Relaxed structures: Pnnm PtO2(100) on R3m BaTiO3(11-20)

3 cells of PtO2(100) on 2 of BaTiO3(11-20), with [01-1] along [1-102]; the film is strained by +3.5% and +2.3% in the plane and −3.4% along its normal. The learned potential PET-MAD placed the film on the substrate, for up to three pairs of terminations. DFT then relaxed up to 6 Å on each side of the interface, with the rest of the substrate held and the rest of the film rigid, and the same atoms of each slab alone.

The interface (14 Ba, 102 O, 30 Pt and 14 Ti atoms), relaxed in r2SCAN+rVV10:
160
Lattice="0.0153 5.6645 0 -8.0031 0 0 0 0 56" pbc="T T F"
O -6.028 4.232 7.307
O -2.026 4.232 7.307
Ba -4.006 5.642 8.339
Ba -0.004 5.642 8.339
O -4.043 2.667 8.483
O -0.041 2.667 8.483
Ti -5.999 3.031 8.562
Ti -1.997 3.031 8.562
O -6.046 1.244 9.823
O -2.044 1.244 9.823
O -6.033 4.158 9.974
O -2.031 4.158 9.974
Ti -5.945 0.079 11.281
Ti -1.943 0.079 11.281
Ba -3.997 2.823 11.337
Ba 0.005 2.823 11.337
O -4.062 5.612 11.284
O -0.061 5.612 11.284
O -6.042 1.338 12.702
O -2.04 1.338 12.702
O -6.034 4.17 12.737
O -2.033 4.17 12.737
O -4.062 2.771 14.133
O -0.06 2.771 14.133
Ti -5.956 2.886 14.133
Ti -1.955 2.886 14.133
Ba -3.989 5.661 14.133
Ba 0.013 5.661 14.133
O -6.034 4.17 15.529
O -2.033 4.17 15.529
O -6.042 1.338 15.564
O -2.04 1.338 15.564
Ti -5.964 0.054 16.96
Ti -1.962 0.054 16.96
Ba -3.997 2.829 16.96
Ba 0.005 2.829 16.96
O -4.054 5.604 16.96
O -0.053 5.604 16.96
O -6.042 1.338 18.356
O -2.04 1.338 18.356
O -6.034 4.17 18.391
O -2.033 4.17 18.391
O -4.062 2.771 19.787
O -0.06 2.771 19.787
Ti -5.956 2.886 19.787
Ti -1.955 2.886 19.787
Ba -3.989 5.661 19.787
Ba 0.013 5.661 19.787
O -6.045 1.346 21.227
O -2.039 1.338 21.239
O -6.037 4.173 21.2
O -2.031 4.16 21.155
Ti -5.961 0.059 22.576
Ba -3.96 2.818 22.608
Ba -0.028 2.832 22.586
O -4.091 5.604 22.594
O -0.034 5.613 22.638
Ti -1.942 0.061 22.678
O -6.019 1.344 24.046
O -2.076 4.17 23.971
O -2.095 1.276 24.06
O -5.99 4.21 24.123
O -0.162 2.686 25.172
Ti -5.923 2.842 25.331
Ba -4.017 5.646 25.424
O -4.048 2.707 25.514
Ti -1.898 3.006 25.481
Ba -7.891 5.64 25.521
O -1.92 4.7 26.466
O -6.549 3.558 26.872
O -6.547 0.884 27.416
O -1.467 2.506 27.485
O -4.198 4.446 27.776
Pt -7.482 2.479 28.262
Pt -2.292 4.212 28.347
Pt -4.885 0.544 28.492
O -0.278 4.237 28.875
O -2.925 0.429 28.964
O -5.563 2.36 28.986
O -0.271 1.372 29.794
O -5.608 5.134 29.948
O -2.899 3.305 30.02
Pt -2.185 1.466 30.506
Pt -4.867 3.352 30.543
Pt -7.557 5.233 30.469
O -4.139 1.537 31.122
O -6.842 3.417 31.087
O -1.473 5.319 31.091
O -6.833 0.604 32.049
O -1.473 2.488 32.072
O -4.148 4.376 32.101
Pt -4.881 0.524 32.673
Pt -7.543 2.412 32.666
Pt -2.194 4.303 32.67
O -2.929 0.453 33.258
O -5.591 2.341 33.258
O -0.251 4.229 33.258
O -0.256 1.401 34.237
O -2.918 3.289 34.237
O -5.581 5.178 34.237
Pt -2.209 1.47 34.833
Pt -4.871 3.358 34.833
Pt -7.534 5.246 34.833
O -4.163 1.537 35.427
O -6.826 3.425 35.427
O -1.485 5.314 35.427
O -6.835 0.592 36.413
O -1.494 2.481 36.413
O -4.157 4.369 36.413
Pt -4.881 0.524 37.005
Pt -7.543 2.413 37.005
Pt -2.203 4.301 37.005
O -2.929 0.453 37.605
O -5.591 2.341 37.605
O -0.251 4.229 37.605
O -0.256 1.401 38.585
O -2.918 3.289 38.585
O -5.581 5.178 38.585
Pt -2.209 1.47 39.18
Pt -4.871 3.358 39.18
Pt -7.534 5.246 39.18
O -4.163 1.537 39.774
O -6.826 3.425 39.774
O -1.485 5.314 39.774
O -6.835 0.592 40.76
O -1.494 2.481 40.76
O -4.157 4.369 40.76
Pt -4.881 0.524 41.352
Pt -7.543 2.413 41.352
Pt -2.203 4.301 41.352
O -2.929 0.453 41.952
O -5.591 2.341 41.952
O -0.251 4.229 41.952
O -0.256 1.401 42.932
O -2.918 3.289 42.932
O -5.581 5.178 42.932
Pt -2.209 1.47 43.527
Pt -4.871 3.358 43.527
Pt -7.534 5.246 43.527
O -4.149 1.554 44.148
O -6.812 3.442 44.148
O -1.471 5.33 44.148
O -6.83 0.599 45.085
O -1.489 2.487 45.085
O -4.152 4.376 45.085
Pt -4.883 0.523 45.704
Pt -7.546 2.412 45.704
Pt -2.205 4.3 45.704
O -2.94 0.441 46.344
O -5.603 2.329 46.344
O -0.262 4.217 46.344
O -0.248 1.425 47.267
O -2.911 3.313 47.267
O -5.574 5.201 47.267
Pt -2.208 1.484 47.852
Pt -4.871 3.372 47.852
Pt -7.533 5.26 47.852
O -4.013 1.757 48.658
O -6.675 3.645 48.658
O -1.335 5.533 48.658

The strained slab of Pnnm PtO2(100) alone (60 O and 30 Pt atoms), relaxed in r2SCAN+rVV10:
90
Lattice="0.0153 5.6645 0 -8.0031 0 0 0 0 34.56" pbc="T T F"
O -6.67 0.86 6.695
O -1.33 2.748 6.694
O -3.992 4.636 6.695
Pt -4.884 0.556 7.549
Pt -7.547 2.445 7.548
Pt -2.207 4.332 7.549
O -2.931 0.487 8.129
O -5.594 2.376 8.129
O -0.253 4.264 8.129
O -0.281 1.4 9.07
O -2.945 3.288 9.07
O -5.607 5.176 9.07
Pt -2.224 1.483 9.691
Pt -4.887 3.371 9.691
Pt -7.549 5.259 9.691
O -4.164 1.568 10.297
O -6.827 3.456 10.297
O -1.486 5.345 10.297
O -6.836 0.62 11.258
O -1.495 2.508 11.258
O -4.158 4.396 11.258
Pt -4.89 0.543 11.855
Pt -7.552 2.431 11.855
Pt -2.212 4.319 11.855
O -2.941 0.469 12.442
O -5.603 2.358 12.442
O -0.263 4.246 12.442
O -0.268 1.418 13.421
O -2.93 3.306 13.421
O -5.593 5.194 13.421
Pt -2.22 1.486 14.016
Pt -4.883 3.374 14.016
Pt -7.546 5.263 14.016
O -4.175 1.554 14.611
O -6.837 3.442 14.611
O -1.497 5.33 14.611
O -6.847 0.609 15.597
O -1.506 2.497 15.597
O -4.169 4.385 15.597
Pt -4.892 0.541 16.189
Pt -7.555 2.429 16.189
Pt -2.215 4.317 16.189
O -2.941 0.469 16.789
O -5.603 2.358 16.789
O -0.263 4.246 16.789
O -0.268 1.418 17.769
O -2.93 3.306 17.769
O -5.593 5.194 17.769
Pt -2.22 1.486 18.364
Pt -4.883 3.374 18.364
Pt -7.546 5.263 18.364
O -4.175 1.554 18.958
O -6.837 3.442 18.958
O -1.497 5.33 18.958
O -6.847 0.609 19.944
O -1.506 2.497 19.944
O -4.169 4.385 19.944
Pt -4.892 0.541 20.536
Pt -7.555 2.429 20.536
Pt -2.215 4.317 20.536
O -2.941 0.469 21.136
O -5.603 2.358 21.136
O -0.263 4.246 21.136
O -0.268 1.418 22.116
O -2.93 3.306 22.116
O -5.593 5.194 22.116
Pt -2.22 1.486 22.711
Pt -4.883 3.374 22.711
Pt -7.546 5.263 22.711
O -4.161 1.57 23.332
O -6.824 3.459 23.332
O -1.483 5.347 23.332
O -6.841 0.616 24.269
O -1.501 2.504 24.269
O -4.163 4.392 24.269
Pt -4.895 0.54 24.888
Pt -7.558 2.428 24.888
Pt -2.217 4.316 24.888
O -2.952 0.457 25.528
O -5.614 2.345 25.528
O -0.274 4.234 25.528
O -0.26 1.441 26.451
O -2.923 3.329 26.451
O -5.585 5.218 26.451
Pt -2.22 1.5 27.037
Pt -4.882 3.388 27.037
Pt -7.545 5.276 27.037
O -4.024 1.773 27.842
O -6.687 3.662 27.842
O -1.347 5.55 27.842
